Relaxed structures from a DFT study of the etch step *RuO2 + *Cl → RuO2Cl(g) (the Ru is an adatom, and takes Cl from the terrace) on Ru(0001) with 6.0 Cl per nm² on its terrace

They can include metastable forms and reference structures, such as a clean host or a free molecule. Learned potentials proposed many of the starting structures, and made any amorphous part.

A slab (Cl6O2Ru65), relaxed in r2SCAN+rVV10 with the first 32 atoms held:
73
Lattice="10.788 0 0 -5.394 9.3427 0 0 0 22.5" pbc="T T F"
Ru 0 1.557 6
Ru 2.697 1.557 6
Ru 5.394 1.557 6
Ru 8.091 1.557 6
Ru -1.348 3.893 6
Ru 1.349 3.893 6
Ru 4.046 3.893 6
Ru 6.743 3.893 6
Ru -2.697 6.229 6
Ru 0 6.229 6
Ru 2.697 6.229 6
Ru 5.394 6.229 6
Ru -4.045 8.564 6
Ru -1.348 8.564 6
Ru 1.349 8.564 6
Ru 4.046 8.564 6
Ru 1.349 0.779 8.126
Ru 4.045 0.779 8.126
Ru 6.743 0.779 8.126
Ru 9.44 0.779 8.126
Ru 0 3.114 8.126
Ru 2.697 3.114 8.126
Ru 5.394 3.114 8.126
Ru 8.091 3.114 8.126
Ru -1.348 5.45 8.126
Ru 1.349 5.45 8.126
Ru 4.046 5.45 8.126
Ru 6.743 5.45 8.126
Ru -2.697 7.786 8.126
Ru 0 7.786 8.126
Ru 2.697 7.786 8.126
Ru 5.394 7.786 8.126
Ru 5.403 1.551 10.234
Ru -1.341 3.902 10.245
Ru -2.698 6.231 10.242
Ru -0.009 6.228 10.243
Ru 2.683 6.237 10.224
Ru 5.399 6.227 10.249
Ru -0.008 1.566 10.255
Ru 2.698 1.575 10.255
Ru 8.091 1.553 10.256
Ru 1.36 3.887 10.252
Ru 4.049 3.889 10.269
Ru 6.725 3.892 10.26
Ru -4.044 8.562 10.256
Ru -1.354 8.571 10.257
Ru 1.352 8.57 10.257
Ru 4.047 8.565 10.258
Ru 1.375 0.783 12.282
Ru 4.029 0.791 12.293
Ru 6.705 0.808 12.305
Ru 9.449 0.779 12.33
Ru -0.02 3.123 12.289
Ru 2.668 3.128 12.337
Ru 5.425 3.097 12.342
Ru 8.114 3.107 12.28
Ru -1.374 5.465 12.28
Ru 1.318 5.476 12.277
Ru 4.059 5.492 12.293
Ru 6.748 5.456 12.32
Ru -2.702 7.786 12.321
Ru 0.024 7.76 12.285
Ru 2.722 7.765 12.31
Ru 5.381 7.784 12.294
Cl 2.643 0.162 14.25
Cl -1.299 2.589 14.263
O 2.798 3.28 14.323
Cl -2.667 5.977 14.276
Cl 1.001 6.764 14.298
Cl 4.2 8.41 14.283
Ru 4.359 4.166 14.352
Cl 6.329 0.981 14.582
O 5.37 4.807 15.515

A slab (Cl6O2Ru65), relaxed in r2SCAN+rVV10 with the first 32 atoms held:
73
Lattice="10.788 0 0 -5.394 9.3427 0 0 0 22.5" pbc="T T F"
Ru 0 1.557 6
Ru 2.697 1.557 6
Ru 5.394 1.557 6
Ru 8.091 1.557 6
Ru -1.348 3.893 6
Ru 1.349 3.893 6
Ru 4.046 3.893 6
Ru 6.743 3.893 6
Ru -2.697 6.229 6
Ru 0 6.229 6
Ru 2.697 6.229 6
Ru 5.394 6.229 6
Ru -4.045 8.564 6
Ru -1.348 8.564 6
Ru 1.349 8.564 6
Ru 4.046 8.564 6
Ru 1.349 0.779 8.126
Ru 4.045 0.779 8.126
Ru 6.743 0.779 8.126
Ru 9.44 0.779 8.126
Ru 0 3.114 8.126
Ru 2.697 3.114 8.126
Ru 5.394 3.114 8.126
Ru 8.091 3.114 8.126
Ru -1.348 5.45 8.126
Ru 1.349 5.45 8.126
Ru 4.046 5.45 8.126
Ru 6.743 5.45 8.126
Ru -2.697 7.786 8.126
Ru 0 7.786 8.126
Ru 2.697 7.786 8.126
Ru 5.394 7.786 8.126
Ru 0.007 1.566 10.243
Ru 5.397 1.556 10.222
Ru -1.362 3.895 10.242
Ru 6.728 3.892 10.246
Ru -2.703 6.228 10.243
Ru 0.004 6.236 10.238
Ru 2.705 6.231 10.243
Ru 2.696 1.57 10.259
Ru 8.086 1.567 10.258
Ru 1.366 3.887 10.263
Ru 4.047 3.897 10.276
Ru 5.383 6.211 10.283
Ru -4.036 8.574 10.251
Ru -1.35 8.568 10.255
Ru 1.349 8.577 10.256
Ru 4.038 8.572 10.252
Ru 1.33 0.78 12.286
Ru 4.063 0.769 12.283
Ru 6.704 0.811 12.298
Ru 9.455 0.78 12.279
Ru -0.045 3.121 12.288
Ru 2.668 3.087 12.348
Ru 5.438 3.094 12.304
Ru 8.105 3.119 12.306
Ru -1.324 5.467 12.268
Ru 1.326 5.456 12.274
Ru 6.774 5.47 12.324
Ru -2.712 7.752 12.29
Ru 0.01 7.776 12.311
Ru 2.708 7.768 12.283
Ru 5.403 7.821 12.271
Ru 4.028 5.528 12.446
Cl 0.126 0.116 14.247
Cl 5.398 0.275 14.287
Cl -1.435 3.038 14.341
O 2.854 3.047 14.326
Cl 0.082 6.09 14.258
Cl -3.355 6.643 14.341
Ru 4.464 3.856 14.378
Cl 3.417 6.886 14.387
O 5.568 4.3 15.548

A slab (Cl6O2Ru65), relaxed in r2SCAN+rVV10 with the first 32 atoms held:
73
Lattice="10.788 0 0 -5.394 9.3427 0 0 0 22.5" pbc="T T F"
Ru 0 1.557 6
Ru 2.697 1.557 6
Ru 5.394 1.557 6
Ru 8.091 1.557 6
Ru -1.348 3.893 6
Ru 1.349 3.893 6
Ru 4.046 3.893 6
Ru 6.743 3.893 6
Ru -2.697 6.229 6
Ru 0 6.229 6
Ru 2.697 6.229 6
Ru 5.394 6.229 6
Ru -4.045 8.564 6
Ru -1.348 8.564 6
Ru 1.349 8.564 6
Ru 4.046 8.564 6
Ru 1.349 0.779 8.126
Ru 4.045 0.779 8.126
Ru 6.743 0.779 8.126
Ru 9.44 0.779 8.126
Ru 0 3.114 8.126
Ru 2.697 3.114 8.126
Ru 5.394 3.114 8.126
Ru 8.091 3.114 8.126
Ru -1.348 5.45 8.126
Ru 1.349 5.45 8.126
Ru 4.046 5.45 8.126
Ru 6.743 5.45 8.126
Ru -2.697 7.786 8.126
Ru 0 7.786 8.126
Ru 2.697 7.786 8.126
Ru 5.394 7.786 8.126
Ru 5.391 1.544 10.224
Ru -2.7 6.231 10.242
Ru 2.694 6.244 10.233
Ru -4.036 8.57 10.246
Ru -1.356 8.562 10.243
Ru 0.002 1.553 10.255
Ru 2.695 1.574 10.252
Ru 8.089 1.563 10.257
Ru -1.353 3.899 10.257
Ru 1.361 3.889 10.256
Ru 4.041 3.902 10.271
Ru 6.74 3.902 10.25
Ru 0.001 6.225 10.256
Ru 5.381 6.218 10.263
Ru 1.353 8.568 10.256
Ru 4.04 8.57 10.255
Ru 4.05 0.745 12.276
Ru 1.342 0.764 12.289
Ru 6.737 0.815 12.309
Ru 9.439 0.793 12.326
Ru 0.012 3.141 12.282
Ru 2.691 3.087 12.34
Ru 5.433 3.106 12.292
Ru 8.079 3.108 12.295
Ru -1.354 5.45 12.316
Ru 1.349 5.435 12.295
Ru 4.039 5.493 12.347
Ru 6.75 5.458 12.322
Ru 2.701 7.744 12.301
Ru -2.7 7.76 12.28
Ru -0.013 7.825 12.284
Ru 5.397 7.818 12.281
Cl 0.107 4.547 14.249
Cl 8.029 1.772 14.285
O 2.89 3.122 14.324
Cl -2.91 6.396 14.279
Cl -0.381 9.161 14.298
Cl -5.152 9.264 14.263
Ru 4.441 4.027 14.35
Cl 2.681 7.292 14.573
O 5.505 4.579 15.513

A slab (Cl5Ru64), relaxed in r2SCAN+rVV10 with the first 32 atoms held:
69
Lattice="10.788 0 0 -5.394 9.3427 0 0 0 22.5" pbc="T T F"
Ru 0 1.557 6
Ru 2.697 1.557 6
Ru 5.394 1.557 6
Ru 8.091 1.557 6
Ru -1.348 3.893 6
Ru 1.349 3.893 6
Ru 4.046 3.893 6
Ru 6.743 3.893 6
Ru -2.697 6.229 6
Ru 0 6.229 6
Ru 2.697 6.229 6
Ru 5.394 6.229 6
Ru -4.045 8.564 6
Ru -1.348 8.564 6
Ru 1.349 8.564 6
Ru 4.046 8.564 6
Ru 1.349 0.779 8.126
Ru 4.045 0.779 8.126
Ru 6.743 0.779 8.126
Ru 9.44 0.779 8.126
Ru 0 3.114 8.126
Ru 2.697 3.114 8.126
Ru 5.394 3.114 8.126
Ru 8.091 3.114 8.126
Ru -1.348 5.45 8.126
Ru 1.349 5.45 8.126
Ru 4.046 5.45 8.126
Ru 6.743 5.45 8.126
Ru -2.697 7.786 8.126
Ru 0 7.786 8.126
Ru 2.697 7.786 8.126
Ru 5.394 7.786 8.126
Ru -0.004 1.556 10.246
Ru -2.702 6.231 10.246
Ru 1.347 8.558 10.248
Ru 2.704 1.562 10.255
Ru 5.387 1.555 10.256
Ru 8.088 1.56 10.256
Ru -1.345 3.891 10.259
Ru 1.351 3.882 10.25
Ru 4.033 3.901 10.257
Ru 6.737 3.902 10.253
Ru -0.009 6.232 10.254
Ru 2.709 6.23 10.255
Ru 5.383 6.214 10.26
Ru -4.038 8.568 10.251
Ru -1.356 8.573 10.259
Ru 4.036 8.56 10.254
Ru 1.345 0.777 12.309
Ru 4.015 0.786 12.289
Ru 6.73 0.789 12.299
Ru 9.464 0.771 12.29
Ru 0.018 3.131 12.298
Ru 2.722 3.102 12.292
Ru 5.386 3.119 12.313
Ru 8.066 3.104 12.291
Ru 1.36 5.405 12.288
Ru 4.039 5.431 12.294
Ru -1.371 5.454 12.312
Ru 6.735 5.474 12.311
Ru -2.688 7.783 12.308
Ru 0.022 7.814 12.305
Ru 2.667 7.772 12.312
Ru 5.367 7.801 12.29
Cl 10.768 0.015 14.233
Cl 6.76 2.422 14.248
Cl 0.281 4.452 14.297
Cl -2.878 6.343 14.277
Cl 1.356 7.977 14.346

A slab (Cl6O2Ru65), relaxed in r2SCAN+rVV10 with the first 32 atoms held:
73
Lattice="10.788 0 0 -5.394 9.3427 0 0 0 22.5" pbc="T T F"
Ru 0 1.557 6
Ru 2.697 1.557 6
Ru 5.394 1.557 6
Ru 8.091 1.557 6
Ru -1.348 3.893 6
Ru 1.349 3.893 6
Ru 4.046 3.893 6
Ru 6.743 3.893 6
Ru -2.697 6.229 6
Ru 0 6.229 6
Ru 2.697 6.229 6
Ru 5.394 6.229 6
Ru -4.045 8.564 6
Ru -1.348 8.564 6
Ru 1.349 8.564 6
Ru 4.046 8.564 6
Ru 1.349 0.779 8.126
Ru 4.045 0.779 8.126
Ru 6.743 0.779 8.126
Ru 9.44 0.779 8.126
Ru 0 3.114 8.126
Ru 2.697 3.114 8.126
Ru 5.394 3.114 8.126
Ru 8.091 3.114 8.126
Ru -1.348 5.45 8.126
Ru 1.349 5.45 8.126
Ru 4.046 5.45 8.126
Ru 6.743 5.45 8.126
Ru -2.697 7.786 8.126
Ru 0 7.786 8.126
Ru 2.697 7.786 8.126
Ru 5.394 7.786 8.126
Ru 2.703 1.557 10.241
Ru 8.079 1.561 10.239
Ru -1.35 3.904 10.245
Ru 0.004 6.235 10.246
Ru 5.423 6.233 10.244
Ru -4.054 8.575 10.243
Ru 1.337 8.569 10.242
Ru 4.048 8.561 10.249
Ru 0.006 1.556 10.254
Ru 5.388 1.56 10.254
Ru 1.358 3.9 10.257
Ru 4.047 3.883 10.264
Ru 6.718 3.887 10.256
Ru -2.698 6.227 10.256
Ru 2.657 6.227 10.257
Ru -1.346 8.57 10.253
Ru 1.39 0.805 12.309
Ru 4.017 0.802 12.31
Ru 6.758 0.787 12.292
Ru 9.419 0.761 12.271
Ru -0.036 3.113 12.28
Ru 8.111 3.121 12.269
Ru -1.337 5.399 12.304
Ru 4.036 5.61 12.289
Ru -2.721 7.774 12.265
Ru 0.003 7.759 12.286
Ru 2.712 7.828 12.287
Ru 5.421 7.793 12.304
Ru 2.646 3.097 12.362
Ru 5.44 3.068 12.387
Ru 6.715 5.435 12.441
Ru 1.341 5.471 12.51
O 6.044 4.13 13.93
O 2.049 4.154 13.926
Ru 4.047 4.294 14.127
Cl 8.125 0.077 14.234
Cl -1.393 3.765 14.258
Cl -4.035 7.109 14.259
Cl 2.716 0.829 14.369
Cl 0.447 6.78 14.393
Cl 4.035 5.121 16.219

A slab (Cl6O2Ru65), relaxed in r2SCAN+rVV10 with the first 32 atoms held:
73
Lattice="10.788 0 0 -5.394 9.3427 0 0 0 22.5" pbc="T T F"
Ru 0 1.557 6
Ru 2.697 1.557 6
Ru 5.394 1.557 6
Ru 8.091 1.557 6
Ru -1.348 3.893 6
Ru 1.349 3.893 6
Ru 4.046 3.893 6
Ru 6.743 3.893 6
Ru -2.697 6.229 6
Ru 0 6.229 6
Ru 2.697 6.229 6
Ru 5.394 6.229 6
Ru -4.045 8.564 6
Ru -1.348 8.564 6
Ru 1.349 8.564 6
Ru 4.046 8.564 6
Ru 1.349 0.779 8.126
Ru 4.045 0.779 8.126
Ru 6.743 0.779 8.126
Ru 9.44 0.779 8.126
Ru 0 3.114 8.126
Ru 2.697 3.114 8.126
Ru 5.394 3.114 8.126
Ru 8.091 3.114 8.126
Ru -1.348 5.45 8.126
Ru 1.349 5.45 8.126
Ru 4.046 5.45 8.126
Ru 6.743 5.45 8.126
Ru -2.697 7.786 8.126
Ru 0 7.786 8.126
Ru 2.697 7.786 8.126
Ru 5.394 7.786 8.126
Ru 2.704 1.554 10.241
Ru 8.085 1.558 10.242
Ru -1.348 3.91 10.242
Ru -0.001 6.239 10.244
Ru 2.66 6.235 10.249
Ru 5.423 6.234 10.246
Ru -4.055 8.575 10.246
Ru 1.337 8.575 10.243
Ru 0.004 1.552 10.263
Ru 5.387 1.556 10.253
Ru 1.356 3.894 10.25
Ru 4.046 3.881 10.259
Ru 6.724 3.892 10.252
Ru -2.701 6.235 10.253
Ru -1.349 8.566 10.257
Ru 4.046 8.566 10.264
Ru 1.39 0.803 12.312
Ru 4.019 0.791 12.311
Ru 6.77 0.809 12.302
Ru 9.402 0.773 12.298
Ru -0.033 3.13 12.278
Ru 8.122 3.13 12.271
Ru -1.342 5.418 12.296
Ru 4.046 5.596 12.286
Ru -2.719 7.768 12.275
Ru 0.02 7.769 12.286
Ru 2.677 7.79 12.289
Ru 5.417 7.798 12.31
Ru 2.658 3.09 12.357
Ru 5.433 3.074 12.374
Ru 1.363 5.442 12.439
Ru 6.716 5.44 12.443
O 6.059 4.12 13.918
O 2.059 4.154 13.912
Ru 4.054 4.275 14.128
Cl 8.094 0.811 14.344
Cl -1.279 4.005 14.262
Cl -4.043 7.108 14.263
Cl 1.2 7.099 14.273
Cl 2.718 0.828 14.369
Cl 4.056 5.06 16.235

A slab (Cl6O2Ru65), relaxed in r2SCAN+rVV10 with the first 32 atoms held:
73
Lattice="10.788 0 0 -5.394 9.3427 0 0 0 22.5" pbc="T T F"
Ru 0 1.557 6
Ru 2.697 1.557 6
Ru 5.394 1.557 6
Ru 8.091 1.557 6
Ru -1.348 3.893 6
Ru 1.349 3.893 6
Ru 4.046 3.893 6
Ru 6.743 3.893 6
Ru -2.697 6.229 6
Ru 0 6.229 6
Ru 2.697 6.229 6
Ru 5.394 6.229 6
Ru -4.045 8.564 6
Ru -1.348 8.564 6
Ru 1.349 8.564 6
Ru 4.046 8.564 6
Ru 1.349 0.779 8.126
Ru 4.045 0.779 8.126
Ru 6.743 0.779 8.126
Ru 9.44 0.779 8.126
Ru 0 3.114 8.126
Ru 2.697 3.114 8.126
Ru 5.394 3.114 8.126
Ru 8.091 3.114 8.126
Ru -1.348 5.45 8.126
Ru 1.349 5.45 8.126
Ru 4.046 5.45 8.126
Ru 6.743 5.45 8.126
Ru -2.697 7.786 8.126
Ru 0 7.786 8.126
Ru 2.697 7.786 8.126
Ru 5.394 7.786 8.126
Ru 2.698 1.55 10.235
Ru 8.079 1.563 10.249
Ru -2.693 6.22 10.242
Ru 0.007 6.23 10.236
Ru 5.403 6.238 10.219
Ru -4.06 8.575 10.241
Ru 1.344 8.565 10.249
Ru -0.001 1.558 10.264
Ru 5.392 1.574 10.27
Ru -1.35 3.894 10.256
Ru 1.348 3.894 10.265
Ru 4.049 3.892 10.265
Ru 6.723 3.88 10.264
Ru 2.68 6.219 10.26
Ru -1.339 8.573 10.252
Ru 4.044 8.559 10.256
Ru 9.417 0.749 12.283
Ru 1.379 0.788 12.304
Ru 4.009 0.78 12.3
Ru 6.749 0.762 12.298
Ru -0.059 3.101 12.305
Ru 2.648 3.081 12.336
Ru 8.114 3.122 12.302
Ru -1.326 5.46 12.283
Ru 4.055 5.548 12.282
Ru 6.757 5.47 12.273
Ru -2.723 7.777 12.258
Ru 0.006 7.758 12.278
Ru 2.713 7.802 12.3
Ru 5.416 7.752 12.297
Ru 5.427 3.084 12.39
Ru 1.352 5.45 12.453
O 2.026 4.085 13.937
Cl 6.724 6.942 14.238
Cl 2.607 9.249 14.243
Cl -1.378 3.054 14.349
Ru 3.893 4.349 14.314
Cl -0.131 6.417 14.274
Cl 2.706 0.76 14.352
O 5.228 3.127 14.351
Cl 3.566 5.765 16.019
